Relaxed surfaces of Gd2CrMo2O12 (Pba2)

Miller indices refer to the conventional cell with roughly a = 10.3 Å, b = 10.3 Å, c = 10.6 Å. A slab's termination, or an adsorbate's site, needn't be the most stable one. Unless it was free, the lattice is the bulk crystal's, which may come from another functional.

A (110) slab (4 Cr, 8 Gd, 8 Mo and 48 O atoms), relaxed in r2SCAN with the first 51 atoms held:
68
Lattice="10.6457 0 0 0 14.57 0 0 0 25.2345" pbc="T T F"
O 2.251 11.981 6.551
O 5.803 2.164 7.868
O 6.391 9.171 7.874
Mo 2.417 11.367 8.13
O 1.731 9.684 8.206
O 10.124 6.348 8.673
O 4.17 11.541 8.66
O 9.867 13.876 8.797
O 8.203 1.729 8.887
O 9.837 10.851 8.953
Cr 6.575 1.63 9.147
Gd 10.443 1.335 9.203
Gd 0.003 8.741 9.235
O 1.419 12.312 9.198
Cr 6.726 8.785 9.359
O 8.34 8.542 9.508
O 6.104 0.137 9.602
O 10.496 3.694 9.785
O 5.967 7.372 9.801
Mo 9.664 12.384 9.803
O 1.813 0.468 9.893
O 7.941 4.967 9.882
Mo 9.664 5.235 9.939
Gd 5.64 5.025 9.956
Gd 5.64 12.366 10.012
O 1.741 7.471 10.063
O 7.941 12.44 10.071
O 6.147 2.7 10.403
O 6.147 9.989 10.399
O 3.847 13.307 11.012
O 3.851 5.811 11.102
Mo 2.814 0.133 11.303
O 10.059 1.243 11.309
O 10.496 12.53 11.345
O 10.059 6.082 11.425
Mo 2.814 7.192 11.431
O 10.496 9.365 11.39
O 3.851 1.513 11.633
O 3.847 8.588 11.723
O 6.147 4.625 12.331
O 6.147 11.906 12.335
Gd 5.64 9.529 12.722
O 7.941 9.455 12.664
O 1.741 14.424 12.672
Mo 9.664 2.09 12.795
Gd 5.64 2.3 12.779
O 1.813 6.857 12.842
O 7.941 2.358 12.853
O 10.496 3.631 12.95
Mo 9.664 9.511 12.932
O 5.967 14.523 12.933
O 8.339 13.353 13.225
Cr 6.725 13.111 13.376
Gd 10.431 5.985 13.534
O 5.997 7.123 13.472
O 1.413 9.58 13.545
Gd 10.643 13.16 13.499
Cr 6.549 5.599 13.678
O 9.835 11.044 13.78
O 8.188 5.571 13.881
O 9.86 8.015 13.933
O 4.167 10.379 14.042
O 10.124 0.976 14.061
O 1.722 12.214 14.528
Mo 2.419 10.537 14.596
O 5.844 4.828 14.882
O 6.389 12.725 14.861
O 2.282 9.925 16.178

A (110) slab with H added as an adsorbate (4 Cr, 8 Gd, 1 H, 8 Mo and 48 O atoms, net moment 1 μB), relaxed in r2SCAN with the first 51 atoms held:
69
Lattice="10.6457 0 0 0 14.57 0 0 0 25.2345" pbc="T T F"
O 2.251 11.981 6.551
O 5.803 2.164 7.868
O 6.391 9.171 7.874
Mo 2.417 11.367 8.13
O 1.731 9.684 8.206
O 10.124 6.348 8.673
O 4.17 11.541 8.66
O 9.867 13.876 8.797
O 8.203 1.729 8.887
O 9.837 10.851 8.953
Cr 6.575 1.63 9.147
Gd 10.443 1.335 9.203
Gd 0.003 8.741 9.235
O 1.419 12.312 9.198
Cr 6.726 8.785 9.359
O 8.34 8.542 9.508
O 6.104 0.137 9.602
O 10.496 3.694 9.785
O 5.967 7.372 9.801
Mo 9.664 12.384 9.803
O 1.813 0.468 9.893
O 7.941 4.967 9.882
Mo 9.664 5.235 9.939
Gd 5.64 5.025 9.956
Gd 5.64 12.366 10.012
O 1.741 7.471 10.063
O 7.941 12.44 10.071
O 6.147 2.7 10.403
O 6.147 9.989 10.399
O 3.847 13.307 11.012
O 3.851 5.811 11.102
Mo 2.814 0.133 11.303
O 10.059 1.243 11.309
O 10.496 12.53 11.345
O 10.059 6.082 11.425
Mo 2.814 7.192 11.431
O 10.496 9.365 11.39
O 3.851 1.513 11.633
O 3.847 8.588 11.723
O 6.147 4.625 12.331
O 6.147 11.906 12.335
Gd 5.64 9.529 12.722
O 7.941 9.455 12.664
O 1.741 14.424 12.672
Mo 9.664 2.09 12.795
Gd 5.64 2.3 12.779
O 1.813 6.857 12.842
O 7.941 2.358 12.853
O 10.496 3.631 12.95
Mo 9.664 9.511 12.932
O 5.967 14.523 12.933
O 8.34 13.356 13.225
Cr 6.723 13.117 13.376
Gd 10.435 5.969 13.522
Gd 10.641 13.171 13.489
O 1.402 9.56 13.577
O 5.871 6.951 13.707
Cr 6.556 5.482 13.761
O 9.838 11.042 13.78
O 9.839 7.997 13.919
O 8.182 5.448 14.013
O 4.167 10.363 14.042
O 10.124 0.974 14.065
O 1.721 12.202 14.525
O 5.681 4.005 14.599
Mo 2.419 10.53 14.605
O 6.387 12.732 14.863
H 5.679 3.995 15.561
O 2.298 9.938 16.198

A (110) slab with H added as an adsorbate (4 Cr, 8 Gd, 1 H, 8 Mo and 48 O atoms, net moment 1 μB), relaxed in r2SCAN with the first 51 atoms held:
69
Lattice="10.6457 0 0 0 14.57 0 0 0 25.2345" pbc="T T F"
O 2.251 11.981 6.551
O 5.803 2.164 7.868
O 6.391 9.171 7.874
Mo 2.417 11.367 8.13
O 1.731 9.684 8.206
O 10.124 6.348 8.673
O 4.17 11.541 8.66
O 9.867 13.876 8.797
O 8.203 1.729 8.887
O 9.837 10.851 8.953
Cr 6.575 1.63 9.147
Gd 10.443 1.335 9.203
Gd 0.003 8.741 9.235
O 1.419 12.312 9.198
Cr 6.726 8.785 9.359
O 8.34 8.542 9.508
O 6.104 0.137 9.602
O 10.496 3.694 9.785
O 5.967 7.372 9.801
Mo 9.664 12.384 9.803
O 1.813 0.468 9.893
O 7.941 4.967 9.882
Mo 9.664 5.235 9.939
Gd 5.64 5.025 9.956
Gd 5.64 12.366 10.012
O 1.741 7.471 10.063
O 7.941 12.44 10.071
O 6.147 2.7 10.403
O 6.147 9.989 10.399
O 3.847 13.307 11.012
O 3.851 5.811 11.102
Mo 2.814 0.133 11.303
O 10.059 1.243 11.309
O 10.496 12.53 11.345
O 10.059 6.082 11.425
Mo 2.814 7.192 11.431
O 10.496 9.365 11.39
O 3.851 1.513 11.633
O 3.847 8.588 11.723
O 6.147 4.625 12.331
O 6.147 11.906 12.335
Gd 5.64 9.529 12.722
O 7.941 9.455 12.664
O 1.741 14.424 12.672
Mo 9.664 2.09 12.795
Gd 5.64 2.3 12.779
O 1.813 6.857 12.842
O 7.941 2.358 12.853
O 10.496 3.631 12.95
Mo 9.664 9.511 12.932
O 5.967 14.523 12.933
O 8.342 13.332 13.244
Cr 6.711 13.125 13.379
Gd 10.607 13.222 13.449
Gd 10.1 5.834 13.584
H 1.698 8.407 13.653
O 1.592 9.384 13.731
O 9.983 11.018 13.789
Cr 6.372 5.247 13.913
O 5.685 6.736 13.925
O 9.928 8.047 13.921
O 10.122 0.947 14.053
O 8.119 5.371 14.11
O 4.26 10.466 14.162
O 1.817 12.178 14.482
O 5.711 3.824 14.587
Mo 2.569 10.608 14.737
O 6.351 12.737 14.86
O 2.53 10.214 16.375

A (110) slab with H added as an adsorbate (4 Cr, 8 Gd, 1 H, 8 Mo and 48 O atoms, net moment 1 μB), relaxed in r2SCAN with the first 51 atoms held:
69
Lattice="10.6457 0 0 0 14.57 0 0 0 25.2345" pbc="T T F"
O 2.251 11.981 6.551
O 5.803 2.164 7.868
O 6.391 9.171 7.874
Mo 2.417 11.367 8.13
O 1.731 9.684 8.206
O 10.124 6.348 8.673
O 4.17 11.541 8.66
O 9.867 13.876 8.797
O 8.203 1.729 8.887
O 9.837 10.851 8.953
Cr 6.575 1.63 9.147
Gd 10.443 1.335 9.203
Gd 0.003 8.741 9.235
O 1.419 12.312 9.198
Cr 6.726 8.785 9.359
O 8.34 8.542 9.508
O 6.104 0.137 9.602
O 10.496 3.694 9.785
O 5.967 7.372 9.801
Mo 9.664 12.384 9.803
O 1.813 0.468 9.893
O 7.941 4.967 9.882
Mo 9.664 5.235 9.939
Gd 5.64 5.025 9.956
Gd 5.64 12.366 10.012
O 1.741 7.471 10.063
O 7.941 12.44 10.071
O 6.147 2.7 10.403
O 6.147 9.989 10.399
O 3.847 13.307 11.012
O 3.851 5.811 11.102
Mo 2.814 0.133 11.303
O 10.059 1.243 11.309
O 10.496 12.53 11.345
O 10.059 6.082 11.425
Mo 2.814 7.192 11.431
O 10.496 9.365 11.39
O 3.851 1.513 11.633
O 3.847 8.588 11.723
O 6.147 4.625 12.331
O 6.147 11.906 12.335
Gd 5.64 9.529 12.722
O 7.941 9.455 12.664
O 1.741 14.424 12.672
Mo 9.664 2.09 12.795
Gd 5.64 2.3 12.779
O 1.813 6.857 12.842
O 7.941 2.358 12.853
O 10.496 3.631 12.95
Mo 9.664 9.511 12.932
O 5.967 14.523 12.933
Cr 6.704 13.115 13.416
Gd 10.432 5.979 13.53
O 5.99 7.133 13.462
O 1.543 9.581 13.536
O 8.344 13.242 13.465
Gd 10.64 13.154 13.505
Cr 6.548 5.61 13.671
O 9.908 11.012 13.801
O 8.189 5.594 13.87
O 9.902 8.026 13.934
O 10.124 0.977 14.06
O 4.267 10.471 14.145
O 1.748 12.226 14.541
Mo 2.467 10.565 14.623
H 5.319 11.889 14.782
O 5.851 4.848 14.885
O 6.037 12.544 14.931
O 2.288 9.949 16.198

A (110) slab (4 Cr, 8 Gd, 8 Mo and 48 O atoms), relaxed in r2SCAN with the first 51 atoms held:
68
Lattice="10.6457 0 0 0 14.57 0 0 0 25.2345" pbc="T T F"
O 2.251 11.981 6.551
O 5.803 2.164 7.868
O 6.391 9.171 7.874
Mo 2.417 11.367 8.13
O 1.731 9.684 8.206
O 10.124 6.348 8.673
O 4.17 11.541 8.66
O 9.867 13.876 8.797
O 8.203 1.729 8.887
O 9.837 10.851 8.953
Cr 6.575 1.63 9.147
Gd 10.443 1.335 9.203
Gd 0.003 8.741 9.235
O 1.419 12.312 9.198
Cr 6.726 8.785 9.359
O 8.34 8.542 9.508
O 6.104 0.137 9.602
O 10.496 3.694 9.785
O 5.967 7.372 9.801
Mo 9.664 12.384 9.803
O 1.813 0.468 9.893
O 7.941 4.967 9.882
Mo 9.664 5.235 9.939
Gd 5.64 5.025 9.956
Gd 5.64 12.366 10.012
O 1.741 7.471 10.063
O 7.941 12.44 10.071
O 6.147 2.7 10.403
O 6.147 9.989 10.399
O 3.847 13.307 11.012
O 3.851 5.811 11.102
Mo 2.814 0.133 11.303
O 10.059 1.243 11.309
O 10.496 12.53 11.345
O 10.059 6.082 11.425
Mo 2.814 7.192 11.431
O 10.496 9.365 11.39
O 3.851 1.513 11.633
O 3.847 8.588 11.723
O 6.147 4.625 12.331
O 6.147 11.906 12.335
Gd 5.64 9.529 12.722
O 7.941 9.455 12.664
O 1.741 14.424 12.672
Mo 9.664 2.09 12.795
Gd 5.64 2.3 12.779
O 1.813 6.857 12.842
O 7.941 2.358 12.853
O 10.496 3.631 12.95
Mo 9.664 9.511 12.932
O 5.967 14.523 12.933
O 8.342 13.356 13.219
Cr 6.725 13.12 13.376
Gd 10.403 5.95 13.541
Gd 10.64 13.177 13.493
O 1.383 9.547 13.577
O 9.834 11.041 13.778
Cr 6.559 5.107 13.884
O 9.815 7.985 13.906
O 8.197 5.29 14.042
O 4.165 10.336 14.028
O 10.126 0.97 14.058
O 5.824 6.491 14.189
O 1.725 12.19 14.505
Mo 2.413 10.518 14.596
O 5.939 3.791 14.672
O 6.394 12.729 14.861
O 2.291 9.94 16.189

A (110) slab (4 Cr, 8 Gd, 8 Mo and 48 O atoms), relaxed in HSE06+D4 with the first 51 atoms held:
68
Lattice="10.6457 0 0 0 14.57 0 0 0 25.2345" pbc="T T F"
O 2.251 11.981 6.551
O 5.803 2.164 7.868
O 6.391 9.171 7.874
Mo 2.417 11.367 8.13
O 1.731 9.684 8.206
O 10.124 6.348 8.673
O 4.17 11.541 8.66
O 9.867 13.876 8.797
O 8.203 1.729 8.887
O 9.837 10.851 8.953
Cr 6.575 1.63 9.147
Gd 10.443 1.335 9.203
Gd 0.003 8.741 9.235
O 1.419 12.312 9.198
Cr 6.726 8.785 9.359
O 8.34 8.542 9.508
O 6.104 0.137 9.602
O 10.496 3.694 9.785
O 5.967 7.372 9.801
Mo 9.664 12.384 9.803
O 1.813 0.468 9.893
O 7.941 4.967 9.882
Mo 9.664 5.235 9.939
Gd 5.64 5.025 9.956
Gd 5.64 12.366 10.012
O 1.741 7.471 10.063
O 7.941 12.44 10.071
O 6.147 2.7 10.403
O 6.147 9.989 10.399
O 3.847 13.307 11.012
O 3.851 5.811 11.102
Mo 2.814 0.133 11.303
O 10.059 1.243 11.309
O 10.496 12.53 11.345
O 10.059 6.082 11.425
Mo 2.814 7.192 11.431
O 10.496 9.365 11.39
O 3.851 1.513 11.633
O 3.847 8.588 11.723
O 6.147 4.625 12.331
O 6.147 11.906 12.335
Gd 5.64 9.529 12.722
O 7.941 9.455 12.664
O 1.741 14.424 12.672
Mo 9.664 2.09 12.795
Gd 5.64 2.3 12.779
O 1.813 6.857 12.842
O 7.941 2.358 12.853
O 10.496 3.631 12.95
Mo 9.664 9.511 12.932
O 5.967 14.523 12.933
O 8.322 13.347 13.204
Cr 6.72 13.126 13.36
Gd 10.398 5.954 13.53
Gd 10.637 13.166 13.478
O 1.402 9.562 13.552
O 9.837 11.027 13.769
Cr 6.565 5.095 13.875
O 9.829 8.001 13.897
O 10.118 0.976 14.042
O 8.186 5.295 14.017
O 4.161 10.329 14.022
O 5.825 6.449 14.2
O 1.733 12.186 14.466
Mo 2.415 10.524 14.567
O 5.969 3.787 14.66
O 6.394 12.744 14.829
O 2.275 9.954 16.147

A (110) slab with H added as an adsorbate (4 Cr, 8 Gd, 1 H, 8 Mo and 48 O atoms, net moment 1 μB), relaxed in HSE06+D4 with the first 51 atoms held:
69
Lattice="10.6457 0 0 0 14.57 0 0 0 25.2345" pbc="T T F"
O 2.251 11.981 6.551
O 5.803 2.164 7.868
O 6.391 9.171 7.874
Mo 2.417 11.367 8.13
O 1.731 9.684 8.206
O 10.124 6.348 8.673
O 4.17 11.541 8.66
O 9.867 13.876 8.797
O 8.203 1.729 8.887
O 9.837 10.851 8.953
Cr 6.575 1.63 9.147
Gd 10.443 1.335 9.203
Gd 0.003 8.741 9.235
O 1.419 12.312 9.198
Cr 6.726 8.785 9.359
O 8.34 8.542 9.508
O 6.104 0.137 9.602
O 10.496 3.694 9.785
O 5.967 7.372 9.801
Mo 9.664 12.384 9.803
O 1.813 0.468 9.893
O 7.941 4.967 9.882
Mo 9.664 5.235 9.939
Gd 5.64 5.025 9.956
Gd 5.64 12.366 10.012
O 1.741 7.471 10.063
O 7.941 12.44 10.071
O 6.147 2.7 10.403
O 6.147 9.989 10.399
O 3.847 13.307 11.012
O 3.851 5.811 11.102
Mo 2.814 0.133 11.303
O 10.059 1.243 11.309
O 10.496 12.53 11.345
O 10.059 6.082 11.425
Mo 2.814 7.192 11.431
O 10.496 9.365 11.39
O 3.851 1.513 11.633
O 3.847 8.588 11.723
O 6.147 4.625 12.331
O 6.147 11.906 12.335
Gd 5.64 9.529 12.722
O 7.941 9.455 12.664
O 1.741 14.424 12.672
Mo 9.664 2.09 12.795
Gd 5.64 2.3 12.779
O 1.813 6.857 12.842
O 7.941 2.358 12.853
O 10.496 3.631 12.95
Mo 9.664 9.511 12.932
O 5.967 14.523 12.933
O 8.319 13.348 13.212
Cr 6.717 13.123 13.359
Gd 10.43 5.974 13.513
Gd 10.637 13.16 13.473
O 1.42 9.575 13.551
O 5.871 6.905 13.729
Cr 6.566 5.463 13.756
O 9.839 11.028 13.77
O 9.85 8.012 13.907
O 10.115 0.983 14.05
O 8.181 5.443 13.996
O 4.161 10.367 14.024
O 1.726 12.196 14.486
O 5.703 3.989 14.595
Mo 2.422 10.537 14.573
O 6.386 12.744 14.83
H 5.706 3.967 15.554
O 2.292 9.95 16.152
